Relaxed structures from a DFT study of Cu on Si's site in SiGe (F-43m)

They can include metastable forms and reference structures, such as a clean host or a free molecule. Learned potentials proposed many of the starting structures, and made any amorphous part.

A periodic cell (CuGe128Si127, charge -1), relaxed in r2SCAN:
256
Lattice="-11.0935 11.0935 11.0935 11.0935 -11.0935 11.0935 11.0935 11.0935 -11.0935" pbc="T T T"
Si 9.734 9.783 -9.681
Ge 8.332 8.387 -8.307
Si 9.706 6.973 -6.933
Si 6.957 9.783 -6.904
Ge 8.323 5.572 -5.55
Ge 5.556 8.354 -5.552
Ge 11.079 8.387 -5.559
Ge 13.854 5.569 -5.549
Ge 8.302 11.25 -5.53
Ge 5.538 13.862 -5.535
Si 4.166 4.167 -4.165
Si 9.704 4.175 -4.166
Si 15.24 4.171 -4.167
Si 6.936 6.959 -4.163
Si 12.463 6.973 -4.175
Si 4.152 9.71 -4.151
Si 9.677 9.783 -4.185
Si 6.875 12.471 -4.102
Ge 8.323 2.78 -2.782
Ge 16.636 5.549 -2.779
Ge 5.551 5.56 -2.779
Ge 11.09 5.569 -2.784
Ge 8.325 8.354 -2.784
Ge 2.764 13.869 -2.763
Ge 8.308 13.862 -2.766
Ge 5.545 16.632 -2.773
Ge 5.501 11.094 -2.728
Si 6.938 4.167 -1.393
Si 12.471 4.171 -1.399
Si 18.018 4.157 -1.393
Si 4.157 6.932 -1.384
Si 15.25 6.934 -1.388
Si 9.702 6.952 -1.393
Si 1.378 9.696 -1.374
Si 6.924 9.71 -1.379
Si 4.127 12.481 -1.354
Si 1.38 15.261 -1.379
Si 6.931 15.25 -1.378
Ge 0.01 2.769 -0.007
Ge 5.554 2.776 -0.009
Ge 11.09 2.778 -0.009
Ge 16.594 2.773 -0.044
Ge 2.772 5.539 0
Ge 13.86 5.549 -0.003
Ge 8.321 5.555 -0.006
Ge -0.004 8.298 0.012
Ge 5.542 8.318 0.006
Ge 11.093 8.323 0.004
Ge 2.749 11.089 0.023
Ge 8.316 11.096 0.005
Ge -0.006 13.873 0.009
Ge 5.536 13.869 0.009
Ge 2.766 16.653 0.006
Ge -0.007 19.447 0.011
Si 1.443 1.378 1.33
Si 17.969 1.396 1.33
Si 15.244 -1.383 1.386
Si 6.936 1.385 1.38
Si 12.475 1.389 1.38
Si 4.167 4.157 1.386
Si 9.706 4.163 1.382
Si 15.245 4.157 1.379
Si 1.37 6.894 1.403
Si 6.933 6.934 1.389
Si 12.477 6.933 1.388
Si -1.389 9.691 1.394
Si 4.146 9.696 1.395
Si 9.705 9.71 1.389
Si 1.371 12.481 1.402
Si 6.925 12.478 1.391
Si -1.387 15.269 1.394
Si 4.152 15.261 1.392
Si 1.382 18.053 1.391
Ge 8.32 -2.772 2.774
Ge 13.862 -2.771 2.773
Ge 2.761 -2.739 2.78
Ge 5.55 0.003 2.771
Ge 11.091 0 2.77
Ge 16.632 0.005 2.763
Ge 0.015 0.157 2.757
Ge 19.396 2.616 2.757
Ge 2.78 2.769 2.763
Ge 8.32 2.773 2.77
Ge 13.861 2.771 2.771
Ge -0.014 5.48 2.787
Ge 5.55 5.544 2.773
Ge 11.091 5.545 2.774
Ge 16.65 5.513 2.78
Ge -2.77 8.295 2.778
Ge 2.761 8.298 2.777
Ge 8.319 8.321 2.775
Ge 13.872 8.311 2.776
Ge -0.008 11.085 2.781
Ge 5.536 11.089 2.776
Ge -2.767 13.875 2.781
Ge 2.763 13.873 2.778
Ge 8.315 13.867 2.775
Ge -0.005 16.665 2.778
Si 1.36 -1.31 4.132
Si 18.051 4.083 4.132
Si 9.706 -4.16 4.161
Si 4.152 -4.142 4.157
Si 15.259 -4.142 4.164
Si 6.935 -1.384 4.16
Si 12.477 -1.384 4.161
Cu -1.388 1.387 4.161
Si 4.162 1.387 4.161
Si 9.706 1.387 4.161
Si 15.249 1.387 4.161
Si 1.361 4.084 4.189
Si 6.935 4.157 4.161
Si 12.477 4.157 4.16
Si -1.388 6.894 4.161
Si 4.152 6.915 4.164
Si 9.706 6.933 4.161
Si 15.259 6.915 4.157
Si -4.154 9.691 4.159
Si 1.379 9.691 4.162
Si 6.927 9.704 4.161
Si -1.388 12.48 4.161
Si 4.15 12.48 4.16
Si -4.154 15.269 4.162
Si 1.379 15.269 4.159
Si 6.927 15.257 4.16
Ge 8.319 -5.548 5.546
Ge 13.872 -5.538 5.545
Ge 5.549 -2.771 5.548
Ge 11.091 -2.772 5.547
Ge 13.861 0.003 5.55
Ge 5.55 2.771 5.55
Ge -2.762 5.48 5.534
Ge 2.762 5.513 5.541
Ge 8.32 5.545 5.547
Ge 13.862 5.544 5.548
Ge -5.537 8.297 5.545
Ge -0.005 8.295 5.543
Ge 5.539 8.312 5.545
Ge 11.092 8.321 5.546
Ge -2.767 11.085 5.54
Ge 2.763 11.087 5.543
Ge 8.315 11.094 5.546
Ge -5.539 13.873 5.543
Ge -0.008 13.875 5.54
Ge 5.536 13.871 5.545
Ge 2.78 0.005 5.558
Ge 8.32 0 5.551
Ge 0.016 2.616 5.563
Ge 11.091 2.773 5.551
Si 6.933 -4.16 6.932
Si 12.477 -4.16 6.933
Si 4.167 -1.383 6.935
Si 9.706 -1.39 6.939
Si 6.936 1.389 6.941
Si 12.475 1.385 6.941
Si -1.359 4.083 6.909
Si 4.166 4.157 6.942
Si 9.706 4.163 6.939
Si 15.244 4.157 6.935
Si -4.146 6.894 6.918
Si 1.382 6.907 6.931
Si 6.934 6.933 6.933
Si 12.478 6.934 6.932
Si -6.922 9.696 6.926
Si -1.387 9.691 6.927
Si 4.152 9.7 6.929
Si 9.706 9.71 6.932
Si -4.146 12.481 6.919
Si 1.371 12.48 6.919
Si 6.925 12.482 6.93
Si 1.443 1.396 6.991
Ge 11.093 -5.549 8.317
Ge 2.772 -2.765 8.321
Ge 8.321 -2.782 8.327
Ge 13.86 -2.775 8.324
Ge 0.01 0.005 8.328
Ge 5.554 -0.003 8.33
Ge 11.09 -0.004 8.33
Ge 8.321 2.778 8.33
Ge -0.007 5.513 8.31
Ge 5.551 5.549 8.324
Ge 11.09 5.555 8.327
Ge -2.772 8.297 8.309
Ge 2.767 8.307 8.315
Ge 8.318 8.323 8.317
Ge -5.525 11.089 8.298
Ge -0.006 11.087 8.312
Ge 5.536 11.091 8.312
Ge -8.312 13.869 8.312
Ge 2.749 13.871 8.298
Ge 8.316 13.864 8.316
Ge 2.817 2.773 8.365
Si 12.481 -6.937 9.699
Si 9.703 -4.178 9.714
Si 1.387 -1.383 9.715
Si 6.937 -1.394 9.715
Si -1.388 1.387 9.711
Si 4.191 1.386 9.739
Si 9.706 1.387 9.716
Si 1.394 4.157 9.714
Si 6.94 4.171 9.72
Si -6.932 6.932 9.705
Si -1.385 6.915 9.7
Si 4.161 6.934 9.709
Si 9.709 6.952 9.714
Si -9.7 9.71 9.7
Si -4.154 9.696 9.695
Si 1.38 9.7 9.7
Si 6.931 9.71 9.699
Si -6.903 12.481 9.675
Si -1.388 12.48 9.698
Si 4.127 12.48 9.675
Ge -8.277 11.094 11.049
Ge 8.325 -5.58 11.105
Ge 5.551 -2.786 11.1
Ge 2.782 -0.003 11.102
Ge 8.323 -0.006 11.103
Ge 0.002 2.771 11.098
Ge 5.568 2.778 11.117
Ge -2.776 5.544 11.098
Ge 2.776 5.549 11.1
Ge 8.322 5.569 11.105
Ge -5.542 8.318 11.091
Ge -0.003 8.312 11.088
Ge 5.545 8.328 11.094
Ge -2.772 11.089 11.085
Ge 2.764 11.091 11.085
Ge 8.308 11.098 11.086
Si 9.677 -7.01 12.506
Si 6.936 -4.186 12.484
Si 4.166 -1.394 12.486
Si 1.393 1.389 12.485
Si 6.947 1.386 12.496
Si -1.387 4.157 12.483
Si 4.171 4.171 12.488
Si -4.159 6.934 12.482
Si 1.384 6.933 12.482
Si 6.948 6.973 12.496
Si -6.927 9.71 12.473
Si -1.388 9.704 12.475
Ge 0.003 0 13.868
Ge 5.554 -0.006 13.872
Ge 2.782 2.778 13.87
Ge -0.002 5.545 13.868
Ge -5.554 5.555 13.87
Ge 5.557 5.569 13.87
Si 1.391 -1.39 15.254
Si -1.388 1.387 15.254
Si 4.168 1.387 15.254
Si 1.391 4.163 15.254
Ge 2.782 -0.004 16.638
Ge 0.003 2.773 16.639
Si 1.393 1.385 18.023
Si -1.388 4.157 18.025
Ge 2.776 -2.775 19.408
Ge 0.001 0.003 19.41
Si -1.388 1.387 20.797

A periodic cell (CuGe128Si127, charge -2, net moment 1 μB), relaxed in r2SCAN:
256
Lattice="-11.0935 11.0935 11.0935 11.0935 -11.0935 11.0935 11.0935 11.0935 -11.0935" pbc="T T T"
Si 6.942 9.699 -6.938
Si 12.481 9.695 -6.938
Ge 11.094 8.304 -5.554
Ge 8.336 11.092 -5.563
Ge 5.548 8.32 -5.549
Ge 5.55 13.869 -5.547
Si 4.159 4.163 -4.158
Si 15.259 4.161 -4.16
Si 6.937 6.931 -4.164
Si 12.486 6.928 -4.16
Si 4.166 9.707 -4.16
Si 9.711 9.699 -4.169
Si 6.955 12.477 -4.182
Ge 2.77 2.779 -2.768
Ge 8.316 2.775 -2.772
Ge 11.092 5.544 -2.775
Ge 5.543 5.554 -2.77
Ge 8.322 8.32 -2.775
Ge 13.864 8.32 -2.772
Ge 5.573 11.101 -2.8
Ge 11.093 11.092 -2.778
Ge 2.776 13.862 -2.76
Ge 5.543 16.633 -2.77
Ge 2.772 19.398 -2.765
Si 4.148 1.387 -1.375
Si 15.256 1.39 -1.387
Si 1.388 4.172 -1.382
Si 6.931 4.163 -1.386
Si 12.481 4.158 -1.389
Si 9.708 6.932 -1.388
Si 4.16 6.951 -1.387
Si 6.933 9.707 -1.393
Si 1.428 9.758 -1.364
Si 4.182 12.452 -1.409
Si 9.705 12.478 -1.39
Si 6.928 15.245 -1.38
Si 4.144 17.997 -1.371
Si 1.384 20.789 -1.382
Ge 2.767 -0.006 0.006
Ge 8.315 -0.002 0
Ge 13.867 0.002 -0.001
Ge 19.418 -0.004 0.003
Ge 0.005 2.78 0.006
Ge 5.541 2.779 0.003
Ge 11.092 2.772 -0.001
Ge 16.645 2.776 0
Ge 8.32 5.547 0.002
Ge 13.866 5.546 0
Ge 2.77 5.567 0.003
Ge 5.542 8.336 0.01
Ge 11.092 8.322 0
Ge 0.009 8.376 0.01
Ge 8.315 11.096 -0.001
Ge 2.755 11.208 0.017
Ge 0.017 13.753 0.017
Ge 5.533 13.862 -0.003
Ge 2.763 16.586 0.01
Ge 0.002 19.394 0.003
Si 4.137 9.759 1.345
Si 9.707 -1.385 1.388
Si 15.253 -1.385 1.386
Si 1.386 1.387 1.387
Si 6.928 1.387 1.387
Si 12.48 1.387 1.387
Si 18.031 1.387 1.387
Si -1.383 4.172 1.389
Si 4.155 4.172 1.385
Si 9.707 4.159 1.386
Si 15.252 4.159 1.388
Si 6.933 6.939 1.381
Si 12.479 6.934 1.387
Si 1.386 6.966 1.387
Si 9.704 9.71 1.385
Si -1.365 9.759 1.428
Cu 1.386 12.481 1.387
Si 6.924 12.481 1.387
Si 4.137 15.203 1.428
Si 1.386 17.995 1.387
Si -1.383 20.789 1.385
Ge 8.32 -2.773 2.772
Ge 13.866 -2.772 2.774
Ge 0.005 -0.006 2.768
Ge 5.541 -0.004 2.771
Ge 11.092 0.002 2.775
Ge 16.645 -0.002 2.774
Ge -2.769 2.779 2.771
Ge 2.767 2.78 2.768
Ge 8.315 2.776 2.773
Ge 13.867 2.772 2.775
Ge 11.093 5.546 2.774
Ge 0.002 5.567 2.77
Ge 5.539 5.563 2.772
Ge 8.318 8.323 2.774
Ge 2.763 8.375 2.764
Ge 5.533 11.099 2.777
Ge 0.017 11.208 2.756
Ge 2.755 13.753 2.756
Ge -2.76 13.862 2.777
Ge 8.315 13.865 2.774
Ge 0.009 16.585 2.764
Ge 5.542 16.625 2.763
Ge -2.766 19.398 2.773
Ge 2.77 19.394 2.771
Si -1.376 1.387 4.149
Si 4.148 1.387 4.149
Si 4.144 6.965 4.144
Si 1.345 9.759 4.138
Si 1.428 15.202 4.138
Si -1.371 17.996 4.145
Si 9.708 -4.158 4.162
Si 6.931 -1.389 4.16
Si 12.481 -1.384 4.162
Si 9.703 1.39 4.161
Si 15.256 1.385 4.161
Si -4.159 4.163 4.16
Si 1.384 4.172 4.156
Si 6.924 4.169 4.155
Si 12.478 4.158 4.162
Si 9.704 6.936 4.158
Si 15.251 6.932 4.162
Si -1.388 6.951 4.161
Si -4.161 9.707 4.166
Si 6.928 9.716 4.154
Si -1.41 12.451 4.183
Si 4.182 12.51 4.183
Si 4.16 18.01 4.161
Ge 8.322 -5.546 5.549
Ge 13.864 -5.546 5.546
Ge 5.543 -2.78 5.544
Ge 11.092 -2.77 5.549
Ge 2.77 -0.004 5.542
Ge 8.316 -0.001 5.546
Ge 0.002 2.779 5.542
Ge 5.529 2.775 5.53
Ge 8.318 5.548 5.545
Ge 13.867 5.545 5.548
Ge -2.771 5.555 5.544
Ge 2.772 5.563 5.539
Ge -5.55 8.32 5.548
Ge 0.01 8.336 5.543
Ge 5.543 8.328 5.544
Ge 11.095 8.32 5.546
Ge 2.776 11.099 5.534
Ge -0.004 13.862 5.533
Ge -2.771 16.633 5.544
Ge 2.762 16.625 5.543
Ge 13.867 0.003 5.551
Ge 11.092 2.772 5.551
Ge -2.801 11.1 5.574
Ge 8.32 11.092 5.551
Ge -5.548 13.869 5.551
Ge 5.573 13.861 5.574
Si 9.712 -6.925 6.943
Si 6.937 -4.157 6.938
Si 12.486 -4.154 6.933
Si 4.159 -1.389 6.932
Si 9.712 -1.378 6.938
Si 1.386 1.387 6.929
Si 6.911 1.391 6.912
Si 12.48 1.387 6.942
Si -1.387 4.163 6.932
Si 4.154 4.169 6.925
Si 9.7 4.161 6.934
Si 15.247 4.152 6.938
Si -4.165 6.931 6.938
Si 1.38 6.939 6.934
Si 6.929 6.937 6.93
Si 12.473 6.928 6.933
Si -6.939 9.699 6.943
Si -1.393 9.707 6.934
Si 4.153 9.716 6.929
Si 9.707 9.705 6.935
Si 1.386 12.48 6.925
Si -1.381 15.245 6.929
Si -4.182 12.477 6.955
Si 6.955 12.484 6.956
Ge 8.336 -8.318 8.337
Ge 5.548 -5.546 8.323
Ge 11.094 -5.53 8.328
Ge 8.322 -2.766 8.323
Ge 13.856 -2.757 8.324
Ge 5.545 -0.001 8.317
Ge 11.09 0.006 8.334
Ge -2.773 2.775 8.317
Ge 2.773 2.776 8.315
Ge 8.292 2.767 8.293
Ge 0.001 5.548 8.321
Ge 5.544 5.548 8.319
Ge 11.103 5.532 8.324
Ge -2.775 8.32 8.323
Ge 2.773 8.323 8.319
Ge 8.323 8.313 8.324
Ge -5.564 11.092 8.337
Ge -0.001 11.096 8.316
Ge 5.55 11.092 8.321
Ge 11.095 11.089 8.325
Ge 2.774 13.865 8.316
Si 9.718 -9.706 9.719
Si 6.942 -6.925 9.712
Si 4.161 -4.158 9.709
Si 9.722 -4.129 9.723
Si 1.387 -1.385 9.707
Si 6.937 -1.378 9.713
Si 4.16 1.39 9.704
Si 9.683 1.416 9.684
Si 12.438 4.109 9.73
Si 1.385 4.159 9.707
Si 6.933 4.161 9.701
Si -1.389 6.932 9.709
Si 4.157 6.936 9.705
Si 9.706 6.916 9.707
Si -4.17 9.699 9.712
Si 1.385 9.71 9.705
Si 6.934 9.705 9.708
Si -1.391 12.478 9.706
Ge 8.327 -5.53 11.095
Ge 5.548 -2.77 11.093
Ge 2.774 0.002 11.093
Ge 8.333 0.006 11.09
Ge -0.002 2.772 11.093
Ge 5.55 2.771 11.093
Ge -2.776 5.545 11.093
Ge 2.773 5.546 11.094
Ge 8.323 5.532 11.104
Ge -5.555 8.304 11.095
Ge 0 8.322 11.093
Ge 5.545 8.32 11.096
Si 9.729 4.109 12.439
Si 6.933 -4.154 12.486
Si 4.162 -1.384 12.482
Si 1.386 1.387 12.48
Si 6.942 1.387 12.48
Si -1.39 4.158 12.482
Si 4.162 4.158 12.479
Si -4.16 6.928 12.487
Si 1.386 6.934 12.48
Si 6.933 6.928 12.474
Si -6.939 9.695 12.482
Ge 5.545 -5.546 13.865
Ge 2.773 -2.772 13.867
Ge 8.323 -2.757 13.857
Ge -0.002 0.002 13.868
Ge 5.55 0.003 13.868
Ge 2.774 2.772 13.868
Ge -0.001 5.546 13.867
Ge 5.548 5.545 13.868
Si 6.937 4.152 15.247
Si 1.385 -1.385 15.253
Si -1.388 1.39 15.257
Si 4.161 1.385 15.257
Si -4.161 4.161 15.26
Si 1.387 4.159 15.253
Si 4.161 6.932 15.252
Ge 2.773 -0.002 16.645
Ge 0 2.776 16.645
Si 1.386 1.387 18.032
